Relaxed point defects in Al17O21N3 (P1)

Each is one defect in a periodic cell, named by the atoms that it adds and removes. Nearby atoms may have rearranged, and its site needn't be the most stable one. Unless it was free, the lattice is the bulk crystal's, which may come from another functional.

Al in place of one N atom (Al35N5O42, charge +6), loosely relaxed in r2SCAN:
82
Lattice="2.8381 -3.8657 -8.3717 5.5998 -7.9232 0.0009 -5.7124 -7.9225 -0.0019" pbc="T T T"
O 5.658 -9.918 -8.352
O 2.927 -13.731 -8.306
O 2.88 -5.711 -8.287
O -0.012 -13.616 -8.215
Al -2.65 -11.723 -8.178
O 5.682 -13.716 -8.036
O 1.442 -15.654 -6.996
Al -1.339 -13.793 -7.01
Al 1.39 -13.81 -7.025
O 7.228 -11.816 -7.002
Al 0.058 -10.828 -6.967
Al 2.92 -8.926 -6.969
Al 1.473 -5.843 -6.983
Al 2.87 -16.671 -6.869
O 1.566 -11.854 -6.945
O 4.121 -11.881 -6.905
O -1.451 -11.822 -6.869
Al 5.656 -10.914 -6.921
O 4.292 -15.675 -6.792
Al 4.284 -13.854 -6.842
O 1.649 -7.721 -6.655
O 4.185 -7.737 -6.522
Al 0.18 -15.825 -5.753
O -0.007 -13.862 -5.662
O 2.84 -13.731 -5.656
O 2.92 -5.693 -5.745
Al 0.061 -7.869 -5.585
O 0.085 -5.927 -5.572
Al 2.797 -11.862 -5.51
O -2.772 -9.897 -5.483
O -0.002 -9.772 -5.501
O 5.608 -9.771 -5.481
Al -2.844 -11.816 -5.438
O 2.896 -9.879 -5.429
Al 2.84 -7.322 -5.12
N 1.282 -15.85 -4.24
Al 2.763 -14.804 -4.174
O 4.19 -11.774 -4.152
Al 1.345 -9.929 -4.192
Al -4.232 -9.827 -4.152
Al -1.438 -9.831 -4.163
O -1.325 -7.913 -4.185
Al -0.008 -12.805 -4.134
N 1.512 -11.782 -4.149
O -1.493 -11.742 -4.132
Al 4.284 -9.89 -4.113
N 1.389 -7.962 -4.09
Al 0.142 -4.9 -4.069
N 1.552 -3.789 -4.128
O 4.109 -7.92 -3.821
Al 0.11 -15.686 -2.905
O -0.054 -9.793 -2.877
Al 2.827 -11.929 -2.809
O -2.829 -9.841 -2.824
O 2.847 -9.85 -2.754
O 5.579 -9.689 -2.788
Al -0.103 -7.837 -2.784
Al -2.986 -11.722 -2.672
Al 2.587 -7.793 -2.72
O 2.734 -13.768 -2.633
O 0.08 -5.967 -2.594
O -0.112 -13.863 -2.546
O 2.858 -6.024 -2.38
O -1.619 -11.829 -1.471
O -1.451 -4.016 -1.493
O 1.373 -11.666 -1.415
Al -0.26 -10.834 -1.439
O 1.449 -8.14 -1.353
N -1.289 -7.819 -1.359
O 1.404 -3.929 -1.369
Al -0.046 -2.935 -1.39
Al 1.384 -13.682 -1.259
Al -2.817 -8.792 -1.335
O -4.473 -7.796 -1.329
Al -1.459 -5.915 -1.288
Al 1.441 -5.698 -1.212
Al -1.55 -13.516 -1.122
Al 2.085 -9.951 -1.139
O -0.081 -13.883 -0.016
Al -0.007 -7.951 -0.008
O -2.87 -5.983 -0.05
O 0.074 -6.017 -0.031

Al in place of one N atom (Al35N5O42, charge -2), loosely relaxed in r2SCAN:
82
Lattice="2.8381 -3.8657 -8.3717 5.5998 -7.9232 0.0009 -5.7124 -7.9225 -0.0019" pbc="T T T"
O 2.807 -17.739 -8.358
O 5.6 -13.593 -8.27
Al 2.778 -11.748 -8.302
O 5.632 -9.963 -8.331
O 2.923 -5.735 -8.312
O 2.79 -13.743 -8.226
O -0.011 -13.6 -8.173
O 2.839 -9.817 -8.227
O -0.005 -9.748 -8.247
O 1.604 -7.633 -7.494
O 4.108 -15.67 -7.004
Al -1.407 -13.872 -7.02
Al 1.376 -13.875 -6.964
Al 4.262 -13.826 -6.991
O -1.585 -11.903 -6.997
O 4.019 -11.873 -6.952
O 7.233 -11.808 -6.966
Al -0.025 -11.125 -7.048
Al 1.405 -5.86 -7.036
Al 2.723 -16.732 -6.866
O 1.533 -11.945 -6.867
Al 5.609 -10.987 -6.882
O 1.341 -15.685 -6.824
Al 0.111 -8.48 -6.798
O 4.32 -7.745 -6.747
Al 2.808 -8.663 -6.619
O 5.61 -13.356 -5.868
O -0.279 -10.037 -5.709
O 2.999 -5.707 -5.728
Al 0 -15.835 -5.559
O -0.013 -13.81 -5.622
O 2.83 -13.776 -5.599
Al -2.871 -11.829 -5.483
O 5.645 -9.862 -5.454
Al 2.83 -11.884 -5.44
O 3.018 -10.033 -5.427
O -2.839 -9.912 -5.449
Al 0.977 -7.647 -4.744
O -1.485 -11.766 -4.155
Al -1.393 -9.833 -4.177
Al 2.947 -6.796 -4.161
N 1.229 -15.909 -4.104
Al 2.688 -14.848 -4.083
Al 0.029 -12.763 -4.107
O 4.197 -11.849 -4.122
N 1.512 -11.739 -4.117
Al -4.251 -9.892 -4.073
Al 4.284 -9.928 -4.093
Al 1.444 -9.847 -4.054
O 4.4 -7.957 -4.13
Al 0.217 -5.075 -4.107
N 1.59 -3.854 -4.094
O -1.592 -8.042 -3.913
O 2.881 -9.926 -2.774
O 5.618 -9.858 -2.775
Al -0.055 -15.771 -2.747
O -0.02 -13.847 -2.65
Al 2.746 -11.841 -2.667
O -2.851 -9.967 -2.729
O -0.142 -9.904 -2.738
Al -0.148 -7.89 -2.666
O 2.737 -13.767 -2.583
O 2.875 -5.805 -2.559
Al 2.772 -3.913 -2.598
O -0.016 -5.911 -2.452
O -1.47 -4.04 -1.532
O -1.49 -11.986 -1.398
O 1.374 -11.937 -1.395
Al 2.844 -8.765 -1.366
N 4.371 -7.793 -1.381
Al 1.359 -13.745 -1.29
Al -0.08 -10.961 -1.315
Al -2.803 -8.835 -1.341
O -4.298 -7.762 -1.292
O 1.279 -7.825 -1.291
O 1.419 -4.013 -1.322
Al -0.052 -3.051 -1.305
N -1.368 -7.765 -1.223
Al -1.417 -5.852 -1.225
Al 4.169 -5.912 -1.225
Al 1.409 -5.837 -1.157
Al -5.702 -7.916 -0.011

Al in place of one N atom (Al35N5O42, charge -4), loosely relaxed in r2SCAN:
82
Lattice="2.8381 -3.8657 -8.3717 5.5998 -7.9232 0.0009 -5.7124 -7.9225 -0.0019" pbc="T T T"
O -0.035 -9.886 -8.371
O 2.802 -17.752 -8.324
O 2.783 -13.762 -8.271
O -0.041 -13.674 -8.272
Al 2.748 -11.697 -8.287
O 5.647 -9.865 -8.287
O 2.788 -9.771 -8.196
O 1.332 -7.677 -7.173
Al 1.382 -5.868 -7.155
Al 1.346 -13.903 -7.061
Al 4.255 -13.831 -7.122
Al 4.295 -5.974 -7.075
O -1.557 -11.844 -7.015
O 7.162 -11.825 -7.001
Al 5.589 -10.955 -6.952
Al -0.038 -10.931 -6.975
Al 2.771 -16.718 -6.877
O 1.357 -15.725 -6.894
O 4.17 -15.67 -6.856
O 1.486 -11.909 -6.916
O 4.039 -11.923 -6.923
O 4.244 -7.778 -6.765
Al 2.702 -8.648 -6.533
O -0.021 -5.807 -5.885
O 2.876 -5.685 -5.949
O 0.035 -13.87 -5.821
Al 0.056 -7.94 -5.85
O 2.795 -13.792 -5.666
Al -0.001 -15.856 -5.614
O -0.17 -9.849 -5.577
O 2.957 -10.122 -5.459
O -2.849 -9.902 -5.483
O 5.663 -9.924 -5.501
Al 2.843 -3.925 -5.525
Al 2.771 -11.96 -5.435
O 4.192 -11.94 -4.163
O -1.516 -11.6 -4.215
O 4.507 -8.189 -4.201
Al 1.644 -7.681 -4.165
N 1.265 -15.907 -4.147
Al 2.683 -14.81 -4.13
Al -0.209 -12.973 -4.099
N 1.408 -11.881 -4.125
Al 1.337 -10.009 -4.1
Al 4.274 -10.01 -4.139
Al -1.474 -9.806 -4.142
O -1.503 -7.971 -4.085
Al 3.514 -6.465 -4.109
Al 0.301 -5.227 -4.136
N 1.583 -3.89 -4.135
Al 1.43 -1.987 -4.132
Al -0.045 -15.759 -2.785
O 2.926 -10.085 -2.809
O -2.86 -9.92 -2.783
O -0.142 -9.877 -2.8
O 5.643 -9.909 -2.835
Al 2.736 -11.902 -2.667
Al -0.123 -7.819 -2.667
O 2.777 -13.788 -2.603
Al 2.756 -3.887 -2.592
O 0.119 -13.863 -2.472
O -0.039 -5.876 -2.437
O 2.779 -5.681 -2.355
Al 2.754 -8.684 -1.593
O -1.48 -4.048 -1.454
O -1.456 -11.927 -1.435
O 1.401 -11.92 -1.356
Al -0.041 -10.946 -1.39
N 4.342 -7.772 -1.432
Al -0.076 -3.033 -1.405
Al -2.823 -8.822 -1.348
O -4.331 -7.847 -1.313
N -1.352 -7.798 -1.285
O 1.395 -3.936 -1.31
Al -1.527 -13.794 -1.224
Al 1.401 -13.758 -1.224
Al -1.444 -5.858 -1.187
O 1.249 -7.72 -1.142
Al 1.411 -5.766 -1.103
O 2.739 -9.656 -0.003
Al 5.581 -7.923 -0.047
O 0.018 -1.909 -0.008

Al in place of one N atom (Al35N5O42, charge +3, atomic moments summing to 0.5 μB), loosely relaxed in r2SCAN:
82
Lattice="2.8381 -3.8657 -8.3717 5.5998 -7.9232 0.0009 -5.7124 -7.9225 -0.0019" pbc="T T T"
O 2.865 -9.773 -8.358
O 2.846 -13.721 -8.258
Al -2.807 -11.729 -8.333
O -0.049 -13.614 -8.228
O 2.861 -5.763 -8.243
O 5.603 -13.589 -8.033
Al -1.395 -13.856 -7.005
Al 1.339 -13.849 -7.05
O 1.508 -11.856 -6.998
Al -0.011 -10.844 -6.978
Al 2.827 -16.658 -6.865
O 1.378 -15.675 -6.889
Al 4.202 -13.83 -6.869
O -1.552 -11.839 -6.924
O 4.089 -11.848 -6.929
O 7.178 -11.84 -6.94
Al 5.627 -10.869 -6.859
Al 2.852 -8.743 -6.874
O 1.43 -7.707 -6.882
Al 1.458 -5.891 -6.867
O 4.25 -15.644 -6.804
O 4.285 -7.75 -6.764
O -0.053 -13.845 -5.671
Al 0.03 -15.787 -5.624
O 2.799 -13.714 -5.65
Al 2.735 -11.799 -5.608
Al 0.076 -7.876 -5.602
O 0.027 -5.896 -5.588
O 2.89 -5.777 -5.62
Al -2.854 -11.812 -5.472
O -2.787 -9.885 -5.472
O 2.866 -9.894 -5.478
O -0.05 -9.787 -5.521
O 5.592 -9.777 -5.466
N 1.43 -11.775 -4.279
N 1.246 -15.853 -4.154
Al 2.743 -14.853 -4.186
Al -0.024 -12.804 -4.179
O 4.17 -11.8 -4.234
O -1.502 -11.745 -4.161
Al 1.387 -9.856 -4.151
O -1.343 -7.926 -4.183
Al -4.242 -9.82 -4.127
Al -1.417 -9.823 -4.149
Al 4.217 -9.833 -4.118
N 1.316 -7.949 -4.139
Al 2.783 -6.895 -4.134
Al 0.107 -4.859 -4.107
N 1.557 -3.793 -4.131
O 4.281 -7.927 -4.033
Al 2.747 -12.018 -3.063
O 2.821 -10.141 -2.902
O -0.036 -9.807 -2.866
Al -0.006 -15.724 -2.786
O -2.809 -9.881 -2.808
O 5.602 -9.764 -2.802
Al 0.012 -7.821 -2.777
O 2.781 -13.766 -2.667
Al -2.91 -11.775 -2.67
O -0.012 -13.811 -2.616
O 0.004 -5.876 -2.623
O 2.883 -5.853 -2.594
O -1.461 -11.88 -1.48
O -1.448 -3.939 -1.455
O 1.497 -11.788 -1.407
Al -0.078 -10.83 -1.412
N -1.282 -7.801 -1.399
O 1.469 -3.989 -1.381
Al 0.083 -2.933 -1.379
Al 1.427 -13.739 -1.269
Al -1.399 -13.65 -1.281
Al -2.784 -8.794 -1.343
O -4.369 -7.791 -1.326
O 1.322 -7.732 -1.33
Al -1.43 -5.923 -1.277
Al 1.408 -5.795 -1.28
Al 2.891 -10.642 -1.104
Al 3.105 -8.077 -1.11
O 2.894 -6.264 -0.107
O -2.837 -5.981 -0.061
O 0.002 -13.814 -0.005
Al -0.038 -7.909 -0.03

Al in place of one N atom (Al35N5O42, charge +1, atomic moments summing to 0.4 μB), loosely relaxed in r2SCAN:
82
Lattice="2.8381 -3.8657 -8.3717 5.5998 -7.9232 0.0009 -5.7124 -7.9225 -0.0019" pbc="T T T"
Al 2.723 -19.688 -8.369
O 2.86 -9.748 -8.356
O 2.837 -13.738 -8.246
O -0.047 -13.598 -8.225
O 2.881 -5.803 -8.201
O 5.597 -13.95 -7.856
Al 1.338 -13.847 -7.052
Al -1.401 -13.858 -7.001
O 1.515 -11.855 -6.993
Al -0.019 -10.847 -6.975
Al 2.784 -16.685 -6.855
O 1.363 -15.668 -6.884
O 4.106 -11.889 -6.948
O 7.167 -11.893 -6.898
O -1.569 -11.838 -6.93
Al 5.642 -10.914 -6.941
Al 2.892 -8.75 -6.871
Al 4.2 -13.905 -6.837
O 1.472 -7.772 -6.78
O 4.318 -7.752 -6.825
Al 1.451 -5.956 -6.833
O 4.194 -15.712 -6.684
O -0.052 -13.831 -5.684
Al 0.01 -15.795 -5.628
O 2.793 -13.725 -5.642
Al 2.757 -11.82 -5.599
Al 0.08 -7.89 -5.564
O 2.897 -5.803 -5.576
Al -2.874 -11.835 -5.461
O -2.802 -9.898 -5.461
O 2.888 -9.924 -5.52
O -0.049 -9.807 -5.501
O 5.612 -9.81 -5.525
O 0.019 -5.937 -5.498
N 1.444 -11.785 -4.287
O 4.178 -11.819 -4.251
N 1.242 -15.847 -4.151
Al 2.745 -14.855 -4.17
Al -0.019 -12.782 -4.198
O -1.5 -11.73 -4.172
Al 1.399 -9.869 -4.155
Al 4.234 -9.855 -4.179
O 4.348 -7.941 -4.217
Al -4.251 -9.809 -4.135
Al -1.419 -9.826 -4.137
N 1.312 -7.97 -4.106
O -1.347 -7.94 -4.127
Al 0.112 -4.851 -4.087
N 1.543 -3.763 -4.12
Al 2.811 -6.944 -4.034
Al 2.747 -11.991 -3.014
O 2.841 -10.161 -3.017
O -0.036 -9.814 -2.852
Al -0.056 -15.684 -2.785
O -2.813 -9.867 -2.799
O 5.588 -9.747 -2.828
O 2.785 -13.761 -2.659
Al -2.939 -11.743 -2.651
Al 0.021 -7.812 -2.743
O 0.021 -13.756 -2.649
O -0.016 -5.85 -2.607
O 2.821 -5.698 -2.635
O -1.456 -11.866 -1.483
O -1.491 -3.892 -1.48
O 1.522 -11.749 -1.439
Al -0.052 -10.842 -1.403
Al 3.207 -8.023 -1.387
N -1.289 -7.785 -1.375
O 1.427 -3.94 -1.372
Al 0.027 -2.898 -1.376
Al -1.397 -13.661 -1.332
Al 1.425 -13.71 -1.258
Al -2.789 -8.774 -1.338
O -4.357 -7.779 -1.329
O 1.288 -7.655 -1.322
Al -1.431 -5.893 -1.267
Al 1.412 -5.761 -1.274
Al 2.927 -10.382 -1.146
O 2.911 -6.201 -0.131
O 0.005 -13.777 -0.013
Al -0.016 -7.909 -0.029
O -2.837 -5.971 -0.048

Al in place of one N atom (Al35N5O42, charge +5, atomic moments summing to 0.4 μB), loosely relaxed in r2SCAN:
82
Lattice="2.8381 -3.8657 -8.3717 5.5998 -7.9232 0.0009 -5.7124 -7.9225 -0.0019" pbc="T T T"
O 2.908 -13.743 -8.294
Al -2.759 -11.722 -8.286
O 2.864 -5.73 -8.287
O -0.011 -13.62 -8.217
O 5.665 -13.738 -8.025
O 1.427 -15.649 -6.952
Al -1.359 -13.768 -7.026
Al 1.377 -13.815 -7.02
O 7.201 -11.815 -6.986
Al 0.027 -10.832 -6.976
Al 2.917 -8.915 -6.969
Al 1.462 -5.838 -6.98
Al 2.855 -16.668 -6.87
O 1.552 -11.855 -6.944
O 4.113 -11.887 -6.908
O -1.504 -11.809 -6.928
Al 5.645 -10.899 -6.939
O 4.283 -15.679 -6.77
Al 4.274 -13.864 -6.834
O 1.638 -7.719 -6.64
O 4.177 -7.722 -6.536
Al 0.155 -15.807 -5.709
O -0.021 -13.843 -5.667
O 2.907 -5.685 -5.748
O 2.834 -13.732 -5.643
Al 0.057 -7.87 -5.565
O 0.079 -5.932 -5.56
Al 2.79 -11.859 -5.51
Al -2.854 -11.799 -5.469
O -2.777 -9.882 -5.472
O -0.002 -9.775 -5.496
O 5.603 -9.768 -5.491
O 2.896 -9.886 -5.443
Al 2.826 -7.31 -5.108
N 1.249 -15.842 -4.187
Al 2.748 -14.816 -4.157
O 4.194 -11.774 -4.16
O -1.488 -11.74 -4.158
Al 1.356 -9.924 -4.181
Al -1.436 -9.836 -4.153
O -1.32 -7.917 -4.166
Al 0.001 -12.798 -4.138
N 1.518 -11.776 -4.148
Al 4.289 -9.889 -4.129
Al -4.236 -9.819 -4.131
N 1.412 -7.969 -4.057
Al 0.15 -4.892 -4.067
N 1.56 -3.783 -4.131
O 4.122 -7.926 -3.895
O -0.051 -9.809 -2.864
Al 0.05 -15.691 -2.82
Al 2.833 -11.922 -2.808
O -2.812 -9.862 -2.813
O 2.861 -9.864 -2.765
O 5.583 -9.711 -2.801
Al -0.068 -7.843 -2.768
Al 2.686 -7.782 -2.669
Al 2.745 -3.842 -2.672
O -0.063 -13.826 -2.574
O 2.755 -13.759 -2.632
O 0.08 -5.96 -2.591
O 2.821 -5.968 -2.436
O -1.594 -11.9 -1.475
O -1.443 -4.016 -1.495
O 1.395 -11.656 -1.413
Al -0.257 -10.87 -1.427
O 1.452 -8.149 -1.354
N -1.275 -7.819 -1.358
O 1.405 -3.913 -1.371
Al -0.047 -2.931 -1.395
Al 1.403 -13.693 -1.253
Al -2.803 -8.792 -1.335
O -4.395 -7.785 -1.327
Al -1.446 -5.916 -1.292
Al -1.52 -13.639 -1.18
Al 1.447 -5.676 -1.213
Al 2.1 -9.939 -1.148
O -0.044 -13.841 -0.011
Al -0.007 -7.955 -0.007
O -2.84 -5.965 -0.045
O 0.079 -6.011 -0.029
O 2.806 -6.043 0.001

Al in place of one N atom (Al35N5O42, charge -1, atomic moments summing to 0.5 μB), loosely relaxed in r2SCAN:
82
Lattice="2.8381 -3.8657 -8.3717 5.5998 -7.9232 0.0009 -5.7124 -7.9225 -0.0019" pbc="T T T"
O 2.795 -17.739 -8.351
O 5.631 -9.911 -8.357
Al 2.814 -11.766 -8.298
O 2.867 -9.83 -8.257
O 2.917 -5.722 -8.308
O 2.819 -13.75 -8.213
O 5.608 -13.599 -8.215
O -0.011 -13.548 -8.152
O 0.006 -9.795 -8.247
O 1.603 -7.634 -7.519
O 4.146 -15.709 -6.981
Al -1.413 -13.858 -7.015
Al 1.39 -13.869 -6.961
O -1.622 -11.884 -6.986
Al -0.02 -11.181 -7.046
Al 1.428 -5.869 -7.039
Al 2.725 -16.724 -6.868
Al 4.28 -13.873 -6.948
O 1.577 -11.944 -6.87
O 4.102 -11.907 -6.9
O 7.162 -11.83 -6.93
Al 5.607 -10.885 -6.911
O 1.346 -15.672 -6.82
Al 0.141 -8.554 -6.838
Al 2.817 -8.674 -6.682
O 4.314 -7.731 -6.75
O -0.229 -10.104 -5.671
O 0.058 -5.794 -5.694
O 2.978 -5.697 -5.731
Al -0.003 -15.804 -5.555
O -0.021 -13.792 -5.623
O 2.852 -13.779 -5.597
Al -2.885 -11.816 -5.483
O -2.838 -9.902 -5.452
O 5.626 -9.82 -5.455
Al 2.833 -11.883 -5.438
O 2.98 -10.008 -5.434
Al 0.95 -7.621 -4.782
Al -1.41 -9.833 -4.184
Al 2.942 -6.756 -4.159
N 1.224 -15.887 -4.096
Al 2.699 -14.846 -4.083
Al 0.02 -12.762 -4.097
O -1.508 -11.771 -4.14
N 1.518 -11.761 -4.113
O 4.201 -11.814 -4.143
Al -4.266 -9.863 -4.072
Al 1.37 -9.884 -4.106
Al 4.247 -9.877 -4.091
O 4.369 -7.931 -4.125
Al 0.148 -4.936 -4.066
N 1.573 -3.824 -4.102
O -1.529 -8.01 -3.973
O -0.139 -9.915 -2.753
O 2.846 -9.912 -2.778
O 5.596 -9.841 -2.778
Al -0.067 -15.764 -2.736
Al 2.727 -11.834 -2.654
O -2.848 -9.938 -2.744
Al -0.117 -7.941 -2.663
O -0.036 -13.841 -2.636
O 2.743 -13.776 -2.579
O 2.869 -5.785 -2.568
Al 2.778 -3.89 -2.604
O -0.006 -5.94 -2.532
O -1.455 -4.06 -1.561
O -1.495 -11.963 -1.397
O 1.379 -11.943 -1.378
N 4.355 -7.789 -1.369
Al 1.357 -13.756 -1.284
Al -0.074 -10.96 -1.311
Al -2.804 -8.821 -1.341
Al 2.847 -8.787 -1.338
O -4.305 -7.761 -1.289
O 1.296 -7.832 -1.289
Al -1.41 -5.881 -1.259
O 1.403 -4.004 -1.347
Al -0.061 -3.037 -1.302
N -1.338 -7.786 -1.239
Al 4.175 -5.894 -1.24
Al 1.422 -5.832 -1.201
Al -0.123 -15.828 -0.001

Al in place of one N atom (Al35N5O42, charge -3, atomic moments summing to 0.4 μB), loosely relaxed in r2SCAN:
82
Lattice="2.8381 -3.8657 -8.3717 5.5998 -7.9232 0.0009 -5.7124 -7.9225 -0.0019" pbc="T T T"
O 2.808 -17.73 -8.366
Al -2.778 -11.744 -8.353
O -0.049 -9.693 -8.364
Al 2.731 -11.769 -8.331
O 5.616 -10.056 -8.282
O 2.827 -9.852 -8.3
O 3.11 -5.615 -8.322
O 0.035 -13.687 -8.181
O 2.786 -13.75 -8.222
O 5.635 -13.655 -8.229
O 1.92 -7.47 -7.767
Al 0.277 -8.164 -7.326
O 4.131 -15.671 -7.076
Al -1.342 -13.868 -7.016
Al 1.375 -13.883 -6.956
O 3.932 -11.857 -6.991
O -1.435 -11.762 -6.953
O 7.346 -11.781 -6.955
Al 2.761 -16.741 -6.86
Al 4.275 -13.805 -6.944
O 1.492 -11.942 -6.873
Al 0.09 -10.814 -6.862
Al 1.461 -5.834 -6.888
O 1.368 -15.707 -6.79
Al 5.618 -11.135 -6.793
Al 2.737 -8.718 -6.678
O 4.305 -7.775 -6.717
O 5.601 -12.968 -5.907
O 3.075 -5.654 -5.729
O 0 -13.849 -5.609
O 2.854 -13.793 -5.605
Al 5.692 -7.959 -5.558
Al 2.801 -11.88 -5.452
Al -2.804 -11.785 -5.469
O 2.948 -10.025 -5.384
O -2.806 -9.899 -5.422
O 5.613 -9.899 -5.422
O -0.188 -10.128 -5.291
Al 0.846 -7.622 -4.995
Al 2.886 -6.788 -4.234
N 1.194 -15.941 -4.088
Al 2.659 -14.878 -4.094
Al -0.003 -12.791 -4.104
N 1.5 -11.808 -4.115
O 4.151 -11.837 -4.111
Al -1.466 -9.851 -4.056
Al 1.298 -9.919 -4.13
Al 4.23 -9.929 -4.061
O 4.336 -7.971 -4.099
Al 0.225 -5.042 -4.115
N 1.613 -3.847 -4.08
O -1.535 -11.823 -4.045
Al 1.404 -1.996 -4.024
O -1.586 -8.036 -3.947
O 2.796 -9.911 -2.783
Al -0.092 -15.807 -2.724
Al 2.725 -11.854 -2.711
O -2.861 -9.968 -2.695
O -0.135 -9.886 -2.707
O 5.568 -9.893 -2.727
Al -0.128 -7.886 -2.72
O -0.045 -13.875 -2.649
O 2.721 -13.794 -2.628
Al 2.756 -3.948 -2.574
O -0.008 -5.951 -2.502
O 2.837 -5.865 -2.545
O -1.516 -4.088 -1.576
O -1.509 -12.022 -1.371
O 1.358 -11.936 -1.42
Al 1.333 -13.753 -1.338
Al -0.104 -10.972 -1.3
Al -2.827 -8.839 -1.281
Al 2.853 -8.8 -1.341
O 1.281 -7.87 -1.339
N -1.372 -7.793 -1.277
N 4.378 -7.824 -1.334
O -4.285 -7.738 -1.313
Al -1.431 -5.905 -1.315
O 1.394 -4.057 -1.311
Al 4.142 -5.957 -1.188
Al 1.413 -5.881 -1.142
Al -0.102 -3.104 -1.113
